Relaxed structures: GaP0.5Sb0.5/AlP on GaAs0.625P0.375(110)

Each layer is strained to the substrate's lattice, and an alloy is one quasirandom cell.

Bulk GaP0.5Sb0.5, strained in its (110) plane (16 Ga, 8 P and 8 Sb atoms), relaxed in r2SCAN+rVV10:
32
Lattice="7.8772 0 0 0 11.14 0 0 0 8.335" pbc="T T T"
Ga 3.783 0.034 0.874
Ga 0.024 5.44 0.914
Ga 0.115 0.185 1.027
P 1.933 4.068 1.013
P 5.967 4.08 0.985
Ga 3.943 5.286 1.026
P 1.899 9.831 0.964
Sb 5.935 9.778 0.999
Ga 1.951 8.557 2.92
Ga 6.069 2.809 2.953
Sb 3.924 1.402 3.105
P 0.061 1.451 3.071
Ga 1.853 2.922 3.124
Sb 0.043 6.872 3.102
Sb 3.863 6.863 3.065
Ga 5.888 8.388 3.151
Ga 0.025 0.324 5.194
Sb 5.931 4.096 5.226
Ga 3.74 5.442 5.204
Sb 1.932 9.774 5.234
P 1.893 4.058 5.255
Sb 5.965 9.802 5.284
Ga 3.933 0.184 5.422
Ga 0.15 5.59 5.378
P 0.032 1.443 7.323
Ga 1.941 2.809 7.313
Sb 3.908 6.867 7.331
Ga 6.098 8.205 7.303
P 3.892 1.478 7.363
Ga 5.92 2.689 7.427
P 0.086 6.847 7.36
Ga 1.83 8.385 7.45

A superlattice of the two layers (32 Al, 32 Ga, 48 P and 16 Sb atoms), relaxed in r2SCAN:
128
Lattice="7.8772 0 0 0 11.14 0 0 0 31.9531" pbc="T T T"
Ga 3.803 0.046 0.923
P 5.932 4.142 0.938
Ga 3.936 5.445 0.892
Ga 0.009 5.484 0.899
P 1.929 9.806 0.935
P 1.952 4.131 1.008
Sb 5.931 9.759 1.014
Ga 0.118 0.162 1.076
Ga 6.05 2.861 2.917
Ga 1.958 8.586 2.919
Sb 3.863 6.888 3.039
Sb 3.913 1.448 3.118
P 0.058 1.504 3.065
Ga 1.857 2.988 3.127
Sb 0.056 6.889 3.109
Ga 5.894 8.394 3.175
Ga 0.019 0.375 5.188
Sb 5.938 4.119 5.215
Ga 3.746 5.462 5.18
Sb 1.921 9.818 5.223
P 1.895 4.09 5.268
Sb 5.968 9.839 5.29
Ga 3.931 0.214 5.425
Ga 0.15 5.618 5.387
P 0.031 1.473 7.324
Ga 1.944 2.833 7.321
Sb 3.907 6.907 7.303
Ga 6.096 8.248 7.317
P 3.893 1.5 7.371
Ga 5.918 2.717 7.421
P 0.081 6.887 7.363
Ga 1.827 8.424 7.435
Ga 3.786 0.066 9.226
P 1.932 4.111 9.345
P 5.96 4.121 9.307
Ga 3.94 5.333 9.343
Ga 0.019 5.478 9.251
P 1.902 9.858 9.294
Ga 0.114 0.207 9.356
Sb 5.934 9.8 9.369
Ga 6.064 2.848 11.273
Ga 1.954 8.586 11.251
Sb 3.915 1.45 11.447
P 0.061 1.499 11.382
Sb 3.86 6.886 11.404
Ga 1.847 2.979 11.463
Sb 0.053 6.892 11.452
Ga 5.891 8.399 11.526
Ga 0.015 0.373 13.49
P 1.885 4.099 13.611
Sb 5.938 4.118 13.554
Ga 3.753 5.466 13.551
Sb 1.919 9.816 13.55
Sb 5.972 9.838 13.645
Ga 3.934 0.207 13.751
Ga 0.131 5.643 13.755
P 0.018 1.423 15.638
Ga 1.954 2.805 15.64
P 3.912 1.445 15.728
P 0.044 6.923 15.738
Sb 3.931 6.92 15.663
Ga 5.914 2.716 15.754
Ga 1.845 8.408 15.752
Ga 6.07 8.353 15.759
Al 0.005 0.004 17.58
P 1.948 4.128 17.625
Al 0.01 5.516 17.644
P 5.929 9.772 17.637
Al 3.933 11.112 17.593
P 5.938 4.129 17.664
P 1.949 9.783 17.654
Al 3.94 5.407 17.769
P -0.001 1.362 19.534
P 3.944 1.366 19.526
Al 1.962 2.716 19.53
P 7.876 6.953 19.531
Al 1.967 8.318 19.534
Al 5.913 8.329 19.531
Al 5.921 2.725 19.561
P 3.942 6.952 19.566
P 1.972 4.159 21.43
Al 0.002 5.529 21.44
P 5.907 9.725 21.448
Al 0.002 11.086 21.444
Al 3.94 11.096 21.441
P 5.907 4.163 21.454
Al 3.939 5.536 21.469
P 1.974 9.723 21.452
P 3.938 1.376 23.348
Al 1.969 2.746 23.348
P 0.002 1.372 23.353
Al 5.91 2.743 23.36
P 0.003 6.939 23.353
P 3.938 6.941 23.377
Al 1.97 8.311 23.364
Al 5.91 8.307 23.352
P 5.91 9.734 25.247
P 1.968 4.148 25.269
P 5.91 4.152 25.274
Al 0.002 5.524 25.263
Al 3.938 5.52 25.275
P 1.969 9.732 25.27
Al 0.001 11.103 25.271
Al 3.939 11.099 25.258
P 3.942 1.364 27.174
P 7.874 1.361 27.201
Al 1.97 2.726 27.18
Al 5.909 2.738 27.186
P 3.94 6.95 27.17
P 7.876 6.948 27.165
Al 1.969 8.315 27.179
Al 5.909 8.321 27.15
P 1.971 4.154 29.077
P 5.905 4.162 29.088
Al 0.011 5.509 29.056
Al 3.926 5.522 29.065
P 1.972 9.723 29.1
P 5.906 9.72 29.066
Al 0.004 11.088 29.126
Al 3.936 11.096 29.092
Al 5.915 8.193 30.882
P 0.017 1.413 31.013
P 3.919 1.421 30.964
Al 5.914 2.738 30.996
Al 1.963 2.768 31.008
P 0.029 6.907 30.961
P 3.909 6.91 30.98
Al 1.958 8.317 31.014
